Relaxed structures: P21/m NbSe3(001) on Pm-3m BaSnO3(110)

2 cells of NbSe3(001) on 3 of BaSnO3(110), with [010] along [1-11]; the film is strained by +2.1% and +0.2% in the plane and −0.2% along its normal. The learned potential PET-MAD placed the film on the substrate, for up to three pairs of terminations. DFT then relaxed up to 6 Å on each side of the interface, with the rest of the substrate held and the rest of the film rigid, and the same atoms of each slab alone.

The interface (21 Ba, 12 Nb, 63 O, 36 Se and 21 Sn atoms), relaxed in r2SCAN+rVV10:
153
Lattice="4.1233 5.8312 0 -8.2465 5.8312 0 0 0 48" pbc="T T F"
O -6.184 4.471 6.705
O -2.061 4.47 6.705
O 2.063 4.471 6.705
Ba -4.122 5.684 7.713
Ba 0.001 5.684 7.713
Ba -4.122 11.515 7.713
O 0.001 2.621 7.857
O -4.122 8.452 7.857
O 0.001 8.452 7.857
Sn -2.06 2.974 7.954
Sn 2.063 2.974 7.954
Sn -2.06 8.805 7.954
O -6.185 7.136 9.152
O -2.061 7.136 9.152
O 2.062 7.136 9.152
O -2.065 4.23 9.525
O 2.058 4.23 9.525
O -2.065 10.061 9.525
O -0.001 0.017 10.784
Ba -0.002 2.889 10.835
Sn -6.185 5.826 10.788
O -4.124 5.848 10.784
Sn -2.062 5.826 10.788
O -0.001 5.848 10.784
Sn 2.061 5.826 10.788
Ba -4.126 8.72 10.835
Ba -0.003 8.72 10.835
O -2.062 1.458 12.257
O -6.185 4.373 12.257
O -2.062 4.373 12.257
O 2.062 4.373 12.257
O -6.185 7.289 12.257
O -2.062 7.289 12.257
Ba 0 0 13.715
O -4.123 2.916 13.715
Sn -2.062 2.916 13.715
O 0 2.916 13.715
Sn 2.062 2.916 13.715
Ba -4.123 5.831 13.715
Ba 0 5.831 13.715
O -4.123 8.747 13.715
Sn -2.062 8.747 13.715
O -2.062 1.458 15.173
O -6.185 4.373 15.173
O -2.062 4.373 15.173
O 2.062 4.373 15.173
O -6.185 7.289 15.173
O -2.062 7.289 15.173
O 0 0 16.63
Ba -4.123 2.916 16.63
Ba 0 2.916 16.63
Sn -6.185 5.831 16.63
O -4.123 5.831 16.63
Sn -2.062 5.831 16.63
O 0 5.831 16.63
Sn 2.062 5.831 16.63
Ba -4.123 8.747 16.63
O -2.062 1.458 18.088
O -6.185 4.373 18.088
O -2.062 4.373 18.088
O 2.062 4.373 18.088
O -6.185 7.289 18.088
O -2.062 7.289 18.088
Ba 0 0 19.546
O -4.123 2.916 19.546
Sn -2.062 2.916 19.546
O 0 2.916 19.546
Sn 2.062 2.916 19.546
Ba -4.123 5.831 19.546
Ba 0 5.831 19.546
O -4.123 8.747 19.546
Sn -2.062 8.747 19.546
O -2.062 1.458 21.004
O -6.185 4.373 21.004
O -2.062 4.373 21.004
O 2.062 4.373 21.004
O -6.185 7.289 21.004
O -2.062 7.289 21.004
Ba 0.016 2.89 22.427
Sn -2.054 5.838 22.443
O 0.011 5.88 22.445
Ba -0.005 8.738 22.439
O -8.241 5.827 22.483
Sn -6.186 5.822 22.483
O -4.133 5.822 22.48
Sn 2.063 5.823 22.47
Ba -4.123 8.731 22.474
O -1.975 4.282 23.729
O 2.017 4.27 23.791
O -2.079 10.173 23.923
O -2.091 7.222 23.974
O -6.176 7.191 24.062
O 2.091 7.156 24.077
O 0.055 8.642 25.206
Sn -2.042 3.002 25.273
O -4.145 8.676 25.321
O -0.02 2.644 25.372
Sn 2.029 2.958 25.358
Ba -4.088 5.82 25.418
Ba -0.025 5.798 25.386
Sn -2.035 8.759 25.393
Ba -4.117 11.554 25.481
O -2.046 4.529 26.496
O 1.896 4.507 26.561
O -5.995 4.548 26.757
Se -1.647 7.643 27.724
Se -6.271 7.008 28.233
Se -4.324 9.746 28.468
Se -1.418 1.36 28.568
Se 0.637 4.379 28.569
Se -3.159 4.784 28.594
Nb -5.929 4.353 28.735
Nb -3.698 7.353 29.343
Nb 0.419 2.272 30.269
Nb 2.425 5.127 30.323
Se -2.217 1.887 30.704
Se -4.226 5.209 30.693
Se -1.837 8.16 30.682
Se -0.179 4.763 30.8
Se -7.459 5.597 31.06
Se -5.387 8.493 31.192
Se 0.207 2.353 33.044
Se 2.269 5.268 33.044
Se -5.123 6.136 33.459
Se -3.062 9.052 33.459
Se -3.836 3.069 33.603
Se -1.775 5.985 33.603
Nb -7.68 5.769 34.08
Nb -5.618 8.684 34.08
Nb -3.511 5.018 35.371
Nb -1.449 7.933 35.371
Se 0.9 1.873 35.84
Se -2.953 2.45 35.822
Se 2.962 4.789 35.84
Se -0.891 5.365 35.822
Se -6.032 4.595 36.123
Se -3.97 7.51 36.123
Se -3.487 4.991 38.084
Se -1.426 7.906 38.084
Se -2.109 1.838 38.266
Se -0.047 4.753 38.266
Se -6.541 7.152 38.486
Se -4.48 10.068 38.486
Nb -5.985 4.569 38.879
Nb -3.923 7.485 38.879
Nb -1.817 3.821 39.984
Nb 0.244 6.736 39.984
Se -5.639 6.511 40.646
Se -3.577 9.427 40.646
Se -4.358 3.424 40.763
Se -2.296 6.339 40.763
Se -1.838 1.647 41.366
Se 0.223 4.563 41.366

The strained slab of P21/m NbSe3(001) alone (12 Nb and 36 Se atoms), relaxed in r2SCAN+rVV10:
48
Lattice="4.1233 5.8312 0 -8.2465 5.8312 0 0 0 28" pbc="T T F"
Se -1.915 8.248 6.924
Se -3.422 4.94 7.819
Se -6.193 6.898 7.976
Se -4.328 9.953 7.96
Se -1.43 1.357 8.195
Se 0.619 4.253 8.195
Nb -5.946 4.296 8.642
Nb -3.656 7.535 8.643
Nb 0.441 2.207 9.89
Nb 2.443 5.165 9.925
Se -3.899 5.277 10.116
Se -2.199 1.918 10.326
Se -0.166 4.793 10.325
Se -1.835 8.191 10.289
Se -7.442 5.56 10.717
Se -5.348 8.521 10.717
Se 0.261 2.33 12.624
Se 2.322 5.246 12.624
Se -5.07 6.113 13.04
Se -3.008 9.029 13.04
Se -3.783 3.047 13.183
Se -1.721 5.963 13.183
Nb -7.626 5.746 13.661
Nb -5.565 8.662 13.661
Nb -3.457 4.995 14.951
Nb -1.395 7.911 14.951
Se 0.954 1.851 15.42
Se -2.899 2.427 15.401
Se 3.016 4.766 15.42
Se -0.838 5.343 15.401
Se -5.978 4.572 15.703
Se -3.917 7.488 15.703
Se -3.434 4.968 17.664
Se -1.372 7.884 17.664
Se -2.055 1.815 17.846
Se 0.006 4.731 17.846
Se -6.488 7.13 18.066
Se -4.426 10.045 18.066
Nb -5.931 4.547 18.459
Nb -3.869 7.463 18.459
Nb -1.764 3.798 19.564
Nb 0.298 6.714 19.564
Se -5.585 6.489 20.226
Se -3.524 9.404 20.226
Se -4.304 3.401 20.343
Se -2.243 6.317 20.343
Se -1.785 1.625 20.946
Se 0.277 4.54 20.946

The interface (21 Ba, 12 Nb, 63 O, 36 Se and 21 Sn atoms), relaxed in r2SCAN+rVV10:
153
Lattice="4.1233 5.8312 0 -8.2465 5.8312 0 0 0 48" pbc="T T F"
O -6.184 4.471 6.988
O -2.061 4.47 6.988
O 2.063 4.471 6.988
Ba -4.122 5.684 7.996
Ba 0.001 5.684 7.996
Ba -4.122 11.515 7.996
O 0.001 2.621 8.14
O -4.122 8.452 8.14
O 0.001 8.452 8.14
Sn -2.06 2.974 8.237
Sn 2.063 2.974 8.237
Sn -2.06 8.805 8.237
O -6.185 7.136 9.435
O -2.061 7.136 9.435
O 2.062 7.136 9.435
O -2.065 4.23 9.808
O 2.058 4.23 9.808
O -2.065 10.061 9.808
O -0.001 0.017 11.067
Ba -0.002 2.889 11.118
Sn -6.185 5.826 11.071
O -4.124 5.848 11.067
Sn -2.062 5.826 11.071
O -0.001 5.848 11.067
Sn 2.061 5.826 11.071
Ba -4.126 8.72 11.118
Ba -0.003 8.72 11.118
O -2.062 1.458 12.54
O -6.185 4.373 12.54
O -2.062 4.373 12.54
O 2.062 4.373 12.54
O -6.185 7.289 12.54
O -2.062 7.289 12.54
Ba 0 0 13.998
O -4.123 2.916 13.998
Sn -2.062 2.916 13.998
O 0 2.916 13.998
Sn 2.062 2.916 13.998
Ba -4.123 5.831 13.998
Ba 0 5.831 13.998
O -4.123 8.747 13.998
Sn -2.062 8.747 13.998
O -2.062 1.458 15.456
O -6.185 4.373 15.456
O -2.062 4.373 15.456
O 2.062 4.373 15.456
O -6.185 7.289 15.456
O -2.062 7.289 15.456
O 0 0 16.913
Ba -4.123 2.916 16.913
Ba 0 2.916 16.913
Sn -6.185 5.831 16.913
O -4.123 5.831 16.913
Sn -2.062 5.831 16.913
O 0 5.831 16.913
Sn 2.062 5.831 16.913
Ba -4.123 8.747 16.913
O -2.062 1.458 18.371
O -6.185 4.373 18.371
O -2.062 4.373 18.371
O 2.062 4.373 18.371
O -6.185 7.289 18.371
O -2.062 7.289 18.371
Ba 0 0 19.829
O -4.123 2.916 19.829
Sn -2.062 2.916 19.829
O 0 2.916 19.829
Sn 2.062 2.916 19.829
Ba -4.123 5.831 19.829
Ba 0 5.831 19.829
O -4.123 8.747 19.829
Sn -2.062 8.747 19.829
O -2.062 1.458 21.287
O -6.185 4.373 21.287
O -2.062 4.373 21.287
O 2.062 4.373 21.287
O -6.185 7.289 21.287
O -2.062 7.289 21.287
Ba 0.006 2.895 22.713
Sn -2.052 5.838 22.736
Sn 2.066 5.825 22.748
O 0.006 5.876 22.738
Ba -4.112 8.742 22.739
Ba -0.006 8.734 22.73
O -8.236 5.835 22.756
Sn -6.188 5.827 22.763
O -4.128 5.834 22.765
O 2.025 4.225 23.98
O -2.005 4.318 24.09
O -2.047 10.181 24.207
O -6.193 7.203 24.35
O -2.075 7.228 24.266
O 2.098 7.16 24.355
O 0.051 8.613 25.517
Sn -2.055 2.981 25.595
Sn 2.057 3.006 25.593
O -4.115 8.651 25.581
O -0.027 2.747 25.677
Ba -4.126 5.836 25.661
Ba -0.013 5.786 25.699
Sn -2.033 8.758 25.681
Ba -4.088 11.599 25.801
O 2.013 4.614 26.683
O -2.154 4.525 26.878
O -5.995 4.497 27.047
Se -1.627 7.574 28.043
Se -6.247 6.941 28.558
Se -4.334 9.705 28.697
Se -1.422 1.219 28.786
Se 0.62 4.174 28.84
Se -3.1 4.674 28.751
Nb -5.938 4.281 29.045
Nb -3.741 7.23 29.482
Nb 0.306 2.182 30.559
Nb 2.371 5.084 30.58
Se -0.249 4.728 31.009
Se -4.205 5.155 30.95
Se -1.955 8.187 31.026
Se -2.308 1.834 31.11
Se -7.471 5.478 31.29
Se -5.419 8.395 31.368
Se 0.311 2.166 33.33
Se 2.373 5.081 33.33
Se -3.068 2.351 33.62
Se -1.006 5.267 33.62
Se -4.861 5.838 33.621
Se -2.799 8.754 33.621
Nb -7.478 5.495 34.081
Nb -5.417 8.411 34.081
Nb -1.347 3.327 35.377
Nb 0.715 6.242 35.377
Se -5.752 6.466 35.85
Se -3.691 9.382 35.85
Se -0.847 0.788 35.997
Se 1.214 3.704 35.997
Se -3.773 2.833 36.41
Se -1.712 5.748 36.41
Se -1.205 3.209 38.227
Se 0.856 6.124 38.227
Se -8.055 5.874 38.453
Se -5.993 8.79 38.453
Se -4.193 5.322 38.712
Se -2.131 8.237 38.712
Nb -3.632 2.738 39.123
Nb -1.57 5.654 39.123
Nb 0.327 2.129 40.079
Nb 2.389 5.044 40.079
Se -3.419 4.776 40.838
Se -1.358 7.691 40.838
Se -7.519 5.492 40.895
Se -5.458 8.408 40.895
Se -2.054 1.631 41.088
Se 0.008 4.546 41.088

The strained slab of P21/m NbSe3(001) alone (12 Nb and 36 Se atoms), relaxed in r2SCAN+rVV10:
48
Lattice="4.1233 5.8312 0 -8.2465 5.8312 0 0 0 26.88" pbc="T T F"
Se -3.671 5.073 6.932
Se -1.611 7.989 6.923
Se -6.227 6.879 7.517
Se -4.169 9.796 7.513
Se -1.308 1.213 7.646
Se 0.753 4.128 7.646
Nb -5.754 4.353 8.281
Nb -3.687 7.275 8.281
Nb 0.393 2.196 9.409
Nb 2.454 5.112 9.409
Se -2.22 1.854 9.836
Se -0.159 4.77 9.837
Se -3.984 5.293 10.009
Se -1.918 8.206 10.012
Se -7.407 5.525 10.219
Se -5.345 8.441 10.219
Se 0.369 2.209 12.178
Se 2.43 5.125 12.178
Se -3.01 2.394 12.467
Se -0.948 5.31 12.467
Se -4.804 5.881 12.469
Se -2.742 8.797 12.469
Nb -7.421 5.538 12.929
Nb -5.359 8.454 12.929
Nb -1.289 3.37 14.224
Nb 0.772 6.285 14.224
Se -5.695 6.51 14.697
Se -3.633 9.425 14.697
Se -0.79 0.832 14.845
Se 1.272 3.747 14.845
Se -3.716 2.876 15.258
Se -1.654 5.791 15.258
Se -1.148 3.252 17.074
Se 0.914 6.168 17.074
Se -7.997 5.917 17.301
Se -5.936 8.833 17.301
Se -4.135 5.365 17.56
Se -2.074 8.281 17.56
Nb -3.575 2.782 17.97
Nb -1.513 5.697 17.97
Nb 0.385 2.172 18.926
Nb 2.447 5.088 18.926
Se -3.362 4.819 19.686
Se -7.462 5.535 19.743
Se -1.3 7.735 19.686
Se -5.4 8.451 19.743
Se -1.997 1.674 19.936
Se 0.065 4.59 19.936
